Relaxed structures: R-3m NaInSe2(10-14) on R-3m NaHoS2(10-14)

1 cell of NaInSe2(10-14) on 1 of NaHoS2(10-14), with [1-210] along [1-210]; the film is strained by −1.2% and −3.8% in the plane and +1.8% along its normal. The learned potential PET-MAD placed the film on the substrate, for up to three pairs of terminations. DFT then relaxed up to 6 Å on each side of the interface, with the rest of the substrate held and the rest of the film rigid, and the same atoms of each slab alone.

The interface (7 Ho, 8 In, 15 Na, 14 S and 16 Se atoms), relaxed in r2SCAN+rVV10:
60
Lattice="3.9324 0 0 0 7.9703 0 0 0 53.76" pbc="T T F"
S 1.969 6.377 6.615
Na 0.003 4.295 6.742
S 1.967 2.114 6.822
Ho 0.002 0.184 6.906
Na 1.965 6.213 9.542
S 0 0.345 9.551
Ho 1.966 2.267 9.553
S 3.931 4.143 9.643
S 1.966 2.31 12.317
Na 0 0.209 12.392
Ho 0 4.194 12.392
S 1.966 6.079 12.467
S 0 4.25 15.116
Na 1.966 2.15 15.191
Ho 1.966 6.135 15.191
S 0 0.049 15.266
S 1.966 6.191 17.915
Ho 0 0.105 17.99
Na 0 4.09 17.99
S 1.966 1.989 18.065
S 0.001 0.174 20.718
Ho 1.968 2.057 20.802
Na 1.968 6.047 20.81
S 0.002 3.945 20.876
S 1.969 2.126 23.526
Na 0.003 0.002 23.593
Ho 0.003 4.02 23.594
S 1.969 5.889 23.736
Na 1.97 1.903 26.427
Se 0.004 4.006 26.458
In 1.97 5.898 26.473
Se 0.004 7.772 26.573
Se 1.971 5.893 29.295
Na 0.005 3.786 29.413
In 0.005 7.77 29.401
Se 1.972 1.681 29.484
Se 0.006 7.746 32.205
In 1.973 1.644 32.304
Na 1.973 5.631 32.307
Se 0.007 3.513 32.407
Se 1.972 1.613 35.126
In 0.006 3.481 35.225
Na 0.006 7.468 35.228
Se 1.974 5.351 35.328
Se 0.006 3.451 38.047
Na 1.973 1.336 38.148
In 1.973 5.319 38.146
Se 0.007 7.188 38.249
Se 1.972 5.288 40.968
Na 0.006 3.173 41.069
In 0.006 7.156 41.067
Se 1.974 1.056 41.17
Se 0.008 2.946 43.944
Se 0.007 7.141 43.882
In 1.974 1.028 43.999
Na 1.973 5.056 44.066
In 0.009 3.067 46.616
Se 1.973 1.142 46.781
Na 0.009 6.939 46.916
Se 1.975 4.79 47.145

The strained slab of R-3m NaInSe2(10-14) alone (8 In, 8 Na and 16 Se atoms), relaxed in r2SCAN+rVV10:
32
Lattice="3.9324 0 0 0 7.9703 0 0 0 34.56" pbc="T T F"
Se 0.009 4.071 6.815
Na 1.974 1.916 7.035
Se 0.009 7.708 7.179
In 1.975 5.787 7.349
Na 0.009 3.775 9.885
Se 1.975 5.88 10.021
In 0.009 7.805 9.973
Se 1.975 1.697 10.075
Se 0.008 7.777 12.807
In 1.974 1.675 12.905
Na 1.975 5.662 12.908
Se 0.009 3.544 13.009
Se 1.974 1.644 15.728
In 0.008 3.512 15.826
Na 0.008 7.499 15.829
Se 1.976 5.382 15.93
Se 0.008 3.482 18.649
Na 1.975 1.367 18.75
In 1.974 5.35 18.747
Se 0.009 7.219 18.851
Se 1.974 5.319 21.57
Na 0.008 3.204 21.671
In 0.008 7.187 21.668
Se 1.976 1.087 21.771
Se 0.01 2.977 24.545
Se 0.009 7.172 24.483
In 1.976 1.059 24.601
Na 1.975 5.087 24.667
In 0.01 3.097 27.217
Se 1.975 1.173 27.382
Na 0.011 6.97 27.517
Se 1.977 4.821 27.746
